Relaxed surfaces of ScSn3Ag4Te8 (R-3m)

Miller indices refer to the conventional cell with roughly a = 4.3 Å, c = 85.7 Å. A slab's termination, or an adsorbate's site, needn't be the most stable one. Unless it was free, the lattice is the bulk crystal's, which may come from another functional.

A (0 1 -1 11) slab (16 Ag, 4 Sc, 12 Sn and 32 Te atoms), relaxed in r2SCAN with the first 23 atoms held:
64
Lattice="4.2817 0 0 2.1408 32.1489 0 0 0 28.1269" pbc="T T F"
Sn 4.282 11.143 11.651
Te 2.141 25.859 11.7
Te 2.141 8.985 12.008
Te 4.282 17.634 11.953
Ag 4.282 24.022 12.206
Ag 4.282 6.943 12.419
Te 2.141 4.919 12.839
Sn 4.282 2.745 13.188
Te 2.141 0.571 13.538
Ag 2.141 30.696 13.957
Ag 2.141 13.617 14.17
Te 2.141 20.005 14.423
Te 4.282 28.654 14.368
Te 4.282 11.78 14.677
Sn 2.141 26.496 14.725
Sc 4.282 18.035 14.868
Sn 2.141 9.575 15.012
Te 4.282 24.291 15.06
Te 2.141 16.065 15.313
Te 4.282 7.416 15.368
Ag 2.141 22.453 15.566
Ag 2.141 5.375 15.78
Te 4.282 3.351 16.199
Te 2.141 23.03 7.646
Te 4.282 14.913 7.688
Te 4.282 31.727 7.739
Sn 2.141 29.787 8.16
Sn 2.141 12.812 8.446
Te 4.282 27.364 8.375
Te 2.141 19.269 8.531
Sc 4.282 21.335 8.472
Te 4.282 10.532 8.631
Ag 2.141 16.537 8.702
Ag 2.141 25.501 8.764
Ag 2.141 8.609 9.153
Te 4.282 6.584 9.433
Sn 2.141 4.471 9.963
Te 4.282 2.254 10.182
Ag 4.282 15.341 10.449
Ag 2.141 0.228 10.545
Te 2.141 30.18 11.04
Te 2.141 13.408 11.316
Te 4.282 21.534 11.276
Sn 4.282 28.028 11.252
Sc 2.141 19.557 11.454
Sn 2.141 1.226 16.674
Ag 4.282 20.941 16.982
Te 2.141 31.165 17.04
Ag 4.282 28.819 17.303
Ag 4.282 12.297 17.495
Te 2.141 26.74 17.823
Te 2.141 10.287 17.947
Te 4.282 18.341 17.885
Sn 4.282 24.447 17.993
Sc 2.141 16.315 18.077
Sn 4.282 8.057 18.223
Te 2.141 22.352 18.448
Te 2.141 5.956 18.798
Te 4.282 14.604 18.922
Ag 4.282 3.995 19.041
Ag 2.141 29.011 19.312
Te 2.141 2.143 19.591
Sn 2.141 32.004 19.913
Te 4.282 30.034 20.854

A (0 1 -1 11) slab (16 Ag, 4 Sc, 12 Sn and 32 Te atoms), relaxed in r2SCAN with the first 24 atoms held:
64
Lattice="4.2817 0 0 2.1408 32.1489 0 0 0 28.8949" pbc="T T F"
Te 2.141 25.859 11.7
Te 2.141 8.985 12.008
Te 4.282 17.634 11.953
Ag 4.282 24.022 12.206
Ag 4.282 6.943 12.419
Te 2.141 4.919 12.839
Sn 4.282 2.745 13.188
Te 2.141 0.571 13.538
Ag 2.141 30.696 13.957
Ag 2.141 13.617 14.17
Te 2.141 20.005 14.423
Te 4.282 28.654 14.368
Te 4.282 11.78 14.677
Sn 2.141 26.496 14.725
Sc 4.282 18.035 14.868
Sn 2.141 9.575 15.012
Te 4.282 24.291 15.06
Te 2.141 16.065 15.313
Te 4.282 7.416 15.368
Ag 2.141 22.453 15.566
Ag 2.141 5.375 15.78
Te 4.282 3.351 16.199
Sn 2.141 1.177 16.548
Te 2.141 31.152 16.898
Te 4.282 14.914 7.669
Te 2.141 23.02 7.656
Sn 2.141 12.82 8.421
Te 4.282 27.27 8.438
Te 2.141 19.255 8.528
Sc 4.282 21.313 8.453
Te 4.282 10.513 8.591
Ag 2.141 16.526 8.693
Ag 2.141 25.549 8.674
Ag 2.141 8.591 9.154
Te 4.282 6.548 9.449
Sn 2.141 4.436 9.946
Te 4.282 2.149 10.186
Ag 4.282 15.348 10.435
Ag 2.141 0.188 10.685
Te 2.141 30.239 11.073
Sn 4.282 28.109 11.171
Te 2.141 13.41 11.299
Te 4.282 21.538 11.254
Sc 2.141 19.567 11.448
Sn 4.282 11.149 11.561
Ag 4.282 21.053 17.138
Ag 4.282 29.086 17.433
Ag 4.282 12.25 17.506
Te 2.141 27.063 17.699
Te 4.282 18.396 17.867
Te 2.141 10.225 17.963
Sc 2.141 16.345 18.073
Sn 4.282 24.891 18.067
Sn 4.282 7.984 18.24
Te 2.141 22.667 18.528
Te 2.141 5.848 18.773
Te 4.282 14.609 18.869
Ag 4.282 3.849 19.028
Te 2.141 1.853 19.551
Sn 2.141 31.769 19.761
Te 4.282 29.649 20.368
Ag 2.141 27.738 20.463
Te 4.282 25.504 21.113
Sn 2.141 23.48 21.396

A (0 1 -1 17) slab (16 Ag, 4 Sc, 12 Sn and 32 Te atoms), relaxed in r2SCAN with the first 32 atoms held:
64
Lattice="4.2817 0 0 2.1408 35.9195 0 0 0 25.6392" pbc="T T F"
Sc 4.282 20.736 10.526
Te 2.141 22.754 10.457
Te 2.141 18.717 10.594
Te 4.282 26.845 11.884
Sn 4.282 1.691 12.029
Te 2.141 8.041 12.038
Ag 4.282 14.357 12.021
Ag 2.141 24.945 12.038
Sn 2.141 29.074 11.968
Te 4.282 31.261 12.021
Ag 2.141 33.343 11.999
Te 4.282 35.41 11.966
Te 2.141 3.892 12.093
Ag 4.282 5.959 12.06
Sn 4.282 10.228 12.091
Te 2.141 12.457 12.174
Sc 2.141 18.566 13.533
Te 4.282 20.585 13.465
Te 4.282 16.548 13.601
Te 2.141 24.676 14.892
Te 4.282 5.872 15.045
Ag 2.141 12.188 15.028
Ag 4.282 22.776 15.045
Sn 4.282 26.904 14.975
Te 2.141 29.091 15.028
Ag 4.282 31.174 15.006
Te 2.141 33.241 14.973
Sn 4.282 35.442 15.037
Te 4.282 1.723 15.1
Ag 2.141 3.79 15.067
Sn 2.141 8.059 15.098
Te 4.282 10.288 15.182
Te 4.282 24.905 7.293
Te 4.282 20.996 7.587
Sc 2.141 22.986 7.687
Te 4.282 1.64 8.986
Te 4.282 10.179 8.996
Ag 4.282 27.004 8.997
Te 2.141 29.011 8.953
Te 2.141 33.477 8.985
Te 4.282 6.123 9.062
Ag 2.141 8.201 9.123
Te 4.282 14.667 9.102
Sn 4.282 31.297 9.093
Ag 4.282 35.541 9.098
Sn 2.141 3.957 9.152
Sn 2.141 12.468 9.238
Ag 2.141 15.954 10.516
Sc 4.282 16.261 16.361
Ag 2.141 21.081 16.417
Te 2.141 18.317 16.541
Te 2.141 14.383 16.693
Ag 4.282 9.072 17.63
Sn 2.141 24.549 17.812
Te 4.282 22.361 17.917
Ag 2.141 28.837 17.895
Sn 2.141 33.083 17.894
Ag 4.282 1.425 17.97
Sn 4.282 5.587 17.994
Te 4.282 30.925 17.988
Te 2.141 3.424 18.099
Te 4.282 26.866 18.054
Te 4.282 35.371 18.114
Te 2.141 7.691 18.724

A (01-18) slab (12 Ag, 3 Sc, 9 Sn and 24 Te atoms), relaxed in r2SCAN with the first 18 atoms held:
48
Lattice="4.2817 0 0 0 30.7648 0 0 0 25.2779" pbc="T T F"
Ag 0 17.088 10.805
Sn 2.141 6.011 10.961
Te 2.141 15.121 11.443
Te 2.141 30.291 11.371
Te 0 3.856 11.535
Ag 2.141 23.913 11.817
Sn 0 12.999 12.028
Sc 0 28.381 12.028
Ag 2.141 2.084 12.239
Te 0 22.142 12.521
Te 2.141 10.876 12.613
Te 2.141 26.472 12.685
Sn 2.141 19.987 13.095
Ag 0 8.91 13.251
Te 0 17.88 13.685
Te 2.141 6.925 13.882
Ag 2.141 15.896 14.317
Sn 0 4.819 14.473
Sn 0 6.762 7.387
Te 0 0.426 7.543
Te 0 16.13 7.995
Te 2.141 4.858 8.079
Sn 2.141 14.272 8.642
Sc 2.141 29.632 8.656
Te 2.141 23.366 8.945
Ag 0 2.661 9.038
Te 0 11.896 9.074
Te 0 27.634 9.138
Ag 2.141 10.098 9.662
Sn 0 21.302 9.738
Ag 0 25.005 9.943
Te 0 8.085 10.063
Te 2.141 19.111 10.137
Ag 0 1.041 14.063
Te 0 29.182 14.9
Te 2.141 2.748 15.084
Te 0 13.54 15.09
Ag 0 23.091 15.406
Sc 2.141 27.185 15.383
Sn 2.141 11.43 15.492
Te 2.141 21.282 15.971
Ag 0 15.938 16.329
Sn 0 19.114 16.445
Te 0 25.603 16.426
Te 0 9.39 16.624
Ag 2.141 7.608 16.813
Te 0 5.925 17.286
Te 2.141 17.225 17.611

A (01-12) slab (12 Ag, 3 Sc, 9 Sn and 24 Te atoms), relaxed in r2SCAN with the first 18 atoms held:
48
Lattice="4.2817 0 0 0 29.2371 0 0 0 25.725" pbc="T T F"
Te 0 5.311 10.885
Te 2.141 22.985 11.145
Ag 0 10.629 11.337
Te 2.141 1.069 11.766
Te 0 15.912 11.785
Ag 2.141 3.761 11.994
Sn 0 21.031 12.219
Te 2.141 8.855 12.427
Sn 2.141 13.992 12.862
Sc 0 28.61 12.862
Te 2.141 19.128 13.298
Sn 0 6.952 13.506
Ag 2.141 24.222 13.731
Te 0 12.072 13.94
Te 2.141 26.914 13.959
Ag 0 17.354 14.388
Te 2.141 4.998 14.58
Te 0 22.672 14.84
Te 0 23.093 7.324
Te 0 1.072 7.827
Te 2.141 16.158 8.022
Te 0 8.538 8.088
Sn 2.141 21.554 8.605
Ag 2.141 10.118 8.913
Sn 0 14.586 9.19
Sc 2.141 29.022 9.241
Te 0 19.46 9.6
Ag 0 24.525 9.697
Sn 2.141 7.278 9.849
Ag 0 2.588 10.082
Te 2.141 12.437 10.237
Te 0 27.193 10.282
Ag 2.141 17.707 10.454
Ag 2.141 10.276 15.271
Te 0 0.79 15.443
Te 2.141 15.546 15.488
Ag 0 25.395 15.643
Sn 2.141 20.705 15.876
Ag 0 3.458 16.028
Te 0 8.523 16.125
Sn 0 13.397 16.535
Sc 2.141 28.198 16.484
Ag 2.141 17.865 16.812
Sn 2.141 6.429 17.12
Te 0 19.445 17.637
Te 2.141 11.825 17.703
Te 0 26.911 17.898
Te 0 4.89 18.401
